Relaxed structures: Fm-3m K2O(110) on P4mm BaTiO3(110)

3 cells of K2O(110) on 4 of BaTiO3(110), with [1-1-2] along [001]; the film is strained by +4.1% and +2.5% in the plane and −2.3% along its normal. The learned potential PET-MAD placed the film on the substrate, for up to three pairs of terminations. DFT then relaxed up to 6 Å on each side of the interface, with the rest of the substrate held and the rest of the film rigid, and the same atoms of each slab alone.

The interface (28 Ba, 54 K, 111 O and 28 Ti atoms), relaxed in r2SCAN+rVV10:
221
Lattice="8.0758 0 0 0 11.2463 0 0 0 53.76" pbc="T T F"
O 1.973 1.396 7.435
O 6.011 1.396 7.435
O 1.973 7.019 7.435
O 6.011 7.019 7.435
Ba 4.036 5.618 8.456
Ba 8.074 5.618 8.456
Ba 4.036 11.241 8.456
Ba 8.074 11.241 8.456
O 3.964 2.929 8.618
O 8.002 2.929 8.618
O 3.964 8.552 8.618
O 8.002 8.552 8.618
Ti 2.059 2.592 8.699
Ti 6.097 2.592 8.699
Ti 2.059 8.215 8.699
Ti 6.097 8.215 8.699
O 1.956 4.353 9.942
O 5.994 4.353 9.942
O 1.956 9.976 9.942
O 5.994 9.976 9.942
O 1.985 1.456 10.106
O 6.023 1.456 10.106
O 1.985 7.079 10.106
O 6.023 7.079 10.106
Ti 2.103 5.542 11.412
Ti 6.141 5.542 11.412
O 3.947 5.612 11.41
O 7.985 5.612 11.41
Ti 2.103 11.165 11.412
O 3.947 11.236 11.41
Ti 6.141 11.165 11.412
O 7.985 11.236 11.41
Ba 0.016 2.79 11.455
Ba 4.054 2.79 11.455
Ba 0.016 8.413 11.455
Ba 4.054 8.413 11.455
O 1.974 1.406 12.838
O 6.012 1.406 12.838
O 1.974 4.217 12.838
O 6.012 4.217 12.838
O 1.974 7.029 12.838
O 6.012 7.029 12.838
O 1.974 9.841 12.838
O 6.012 9.841 12.838
Ba 0.013 0 14.243
Ba 4.051 0 14.243
Ti 2.087 2.812 14.243
O 3.953 2.812 14.243
Ti 6.125 2.812 14.243
O 7.991 2.812 14.243
Ba 0.013 5.623 14.243
Ba 4.051 5.623 14.243
Ti 2.087 8.435 14.243
O 3.953 8.435 14.243
Ti 6.125 8.435 14.243
O 7.991 8.435 14.243
O 1.974 1.406 15.649
O 6.012 1.406 15.649
O 1.974 4.217 15.649
O 6.012 4.217 15.649
O 1.974 7.029 15.649
O 6.012 7.029 15.649
O 1.974 9.841 15.649
O 6.012 9.841 15.649
Ti 2.087 0 17.055
O 3.953 0 17.055
Ti 6.125 0 17.055
O 7.991 0 17.055
Ba 0.013 2.812 17.055
Ba 4.051 2.812 17.055
Ti 2.087 5.623 17.055
O 3.953 5.623 17.055
Ti 6.125 5.623 17.055
O 7.991 5.623 17.055
Ba 0.013 8.435 17.055
Ba 4.051 8.435 17.055
O 1.974 1.406 18.461
O 6.012 1.406 18.461
O 1.974 4.217 18.461
O 6.012 4.217 18.461
O 1.974 7.029 18.461
O 6.012 7.029 18.461
O 1.974 9.841 18.461
O 6.012 9.841 18.461
Ba 0.013 0 19.866
Ba 4.051 0 19.866
Ti 2.087 2.812 19.866
O 3.953 2.812 19.866
Ti 6.125 2.812 19.866
O 7.991 2.812 19.866
Ba 0.013 5.623 19.866
Ba 4.051 5.623 19.866
Ti 2.087 8.435 19.866
O 3.953 8.435 19.866
Ti 6.125 8.435 19.866
O 7.991 8.435 19.866
O 1.966 1.451 21.249
O 6 1.45 21.266
O 1.982 4.245 21.307
O 6.007 4.241 21.313
O 1.962 7.089 21.255
O 6.01 7.066 21.262
O 1.972 9.876 21.308
O 6.014 9.864 21.307
Ba 0.018 8.453 22.649
Ba 4.03 8.456 22.632
O 3.955 0.041 22.653
O 7.956 0.043 22.703
Ba 0.016 2.842 22.658
Ba 4.045 2.828 22.676
Ti 2.069 5.562 22.71
Ti 6.163 5.59 22.68
O 7.989 5.65 22.652
O 3.935 5.676 22.713
Ti 2.131 11.22 22.699
Ti 6.104 11.212 22.674
O 1.979 1.524 23.977
O 6.035 1.504 24.05
O 1.952 7.107 24.05
O 6.027 7.111 24.013
O 1.981 4.392 24.164
O 5.983 4.394 24.192
O 1.934 10.022 24.174
O 5.97 10.026 24.169
Ti 6.061 8.349 25.325
Ti 2.043 2.628 25.417
Ti 6.121 2.714 25.378
Ti 2.066 8.337 25.36
O 3.935 8.587 25.357
Ba 8.031 0.073 25.472
O 8.047 3.004 25.453
Ba 4.031 5.692 25.471
O 7.966 8.662 25.547
O 3.936 3 25.59
Ba 7.999 5.721 25.988
Ba 4.116 11.236 26.072
O 1.88 1.386 26.655
O 5.847 7.34 26.744
O 6.131 1.674 26.798
O 2.015 7.322 26.828
K 7.867 8.208 28.301
O 7.745 5.574 28.368
K 4.028 7.993 28.418
O 4.224 10.537 28.394
K 7.81 2.962 28.525
K 4.385 2.154 28.73
K 1.87 0.223 29.026
K 2.139 5.256 28.956
O 2.062 2.765 29.582
K 6.08 11.12 30.312
K 6.098 5.296 30.425
O 0.52 9.977 30.815
O 5.999 2.606 30.915
O 3.283 6.577 30.912
K 3.235 9.307 31.005
K 0.692 7.295 31.088
K 0.505 1.784 31.305
K 3.459 3.699 31.392
K 4.676 7.263 33.046
K 7.173 9.258 33.029
K 4.689 1.525 33.061
K 7.189 3.685 33.138
O 7.334 6.384 33.107
O 4.543 10.111 33.134
K 1.859 5.442 33.234
K 1.899 11.055 33.206
O 1.9 2.64 33.318
K 0.543 1.689 35.326
O 5.93 2.632 35.327
K 3.242 3.568 35.327
K 5.927 5.438 35.326
O 3.238 6.381 35.327
K 0.55 7.317 35.327
K 3.235 9.187 35.326
O 0.546 10.13 35.327
K 5.934 11.066 35.327
K 4.581 1.689 37.512
O 1.892 2.632 37.514
K 7.28 3.568 37.513
K 1.889 5.438 37.512
O 7.276 6.381 37.514
K 4.588 7.317 37.513
K 7.273 9.187 37.512
O 4.584 10.13 37.514
K 1.897 11.066 37.513
K 0.543 1.689 39.698
O 5.93 2.632 39.7
K 3.242 3.568 39.699
K 5.927 5.438 39.698
O 3.238 6.381 39.7
K 0.55 7.317 39.699
K 3.235 9.187 39.698
O 0.546 10.13 39.7
K 5.934 11.066 39.699
K 4.581 1.689 41.884
O 1.892 2.632 41.886
K 7.28 3.568 41.886
K 1.889 5.438 41.884
O 7.276 6.381 41.886
K 4.588 7.317 41.886
K 7.273 9.187 41.884
O 4.584 10.13 41.886
K 1.897 11.066 41.886
K 0.52 1.676 44.045
K 3.264 3.581 44.044
K 5.904 5.425 44.045
K 0.572 7.33 44.044
K 3.212 9.174 44.045
K 5.956 11.079 44.044
O 5.926 2.63 44.184
O 3.235 6.379 44.184
O 0.543 10.128 44.184
O 1.885 2.64 46.022
O 7.269 6.388 46.022
O 4.577 10.137 46.022
K 4.486 1.611 46.308
K 7.387 3.652 46.31
K 1.794 5.36 46.308
K 4.695 7.4 46.31
K 7.178 9.109 46.308
K 2.003 11.149 46.31

The strained slab of Fm-3m K2O(110) alone (54 K and 27 O atoms), relaxed in r2SCAN+rVV10:
81
Lattice="8.0758 0 0 0 11.2463 0 0 0 30.72" pbc="T T F"
K 4.474 1.592 6.621
K 7.364 3.632 6.624
K 1.779 5.342 6.612
K 4.665 7.394 6.617
K 7.173 9.081 6.626
K 1.979 11.134 6.613
O 1.877 2.612 6.89
O 7.268 6.362 6.892
O 4.567 10.112 6.891
O 5.915 2.613 8.698
O 3.223 6.364 8.695
O 0.533 10.109 8.699
K 5.876 5.408 8.849
K 0.497 1.653 8.855
K 3.255 3.571 8.851
K 0.572 7.311 8.859
K 3.182 9.16 8.856
K 5.95 11.065 8.852
K 4.556 1.667 10.983
O 1.875 2.614 11.034
K 7.269 3.563 10.982
K 1.863 5.412 10.989
O 7.258 6.361 11.034
K 4.58 7.311 10.982
K 7.249 9.164 10.983
O 4.567 10.112 11.034
K 1.89 11.061 10.99
K 0.522 1.673 13.168
O 5.909 2.616 13.169
K 3.221 3.552 13.169
K 5.906 5.422 13.168
O 3.217 6.365 13.169
K 0.53 7.301 13.169
K 3.214 9.171 13.168
O 0.525 10.114 13.169
K 5.913 11.05 13.169
K 4.56 1.673 15.354
O 1.871 2.616 15.355
K 7.259 3.552 15.355
K 1.868 5.422 15.354
O 7.255 6.365 15.355
K 4.567 7.301 15.355
K 7.252 9.171 15.354
O 4.563 10.114 15.355
K 1.876 11.05 15.355
K 0.522 1.673 17.54
O 5.909 2.616 17.541
K 3.221 3.552 17.541
K 5.906 5.422 17.54
O 3.217 6.365 17.541
K 0.53 7.301 17.541
K 3.214 9.171 17.54
O 0.525 10.114 17.541
K 5.913 11.05 17.541
K 4.56 1.673 19.726
O 1.871 2.616 19.728
K 7.259 3.552 19.727
K 1.868 5.422 19.726
O 7.255 6.365 19.728
K 4.567 7.301 19.727
K 7.252 9.171 19.726
O 4.563 10.114 19.728
K 1.876 11.05 19.727
K 0.499 1.66 21.887
K 3.243 3.565 21.886
K 5.883 5.409 21.887
K 0.551 7.314 21.886
K 3.191 9.158 21.887
K 5.935 11.062 21.886
O 5.906 2.614 22.026
O 3.214 6.363 22.026
O 0.522 10.112 22.026
O 1.864 2.624 23.864
O 7.248 6.372 23.864
O 4.556 10.121 23.864
K 4.465 1.595 24.15
K 7.366 3.636 24.152
K 1.773 5.344 24.15
K 4.674 7.384 24.152
K 7.157 9.093 24.15
K 1.982 11.133 24.152
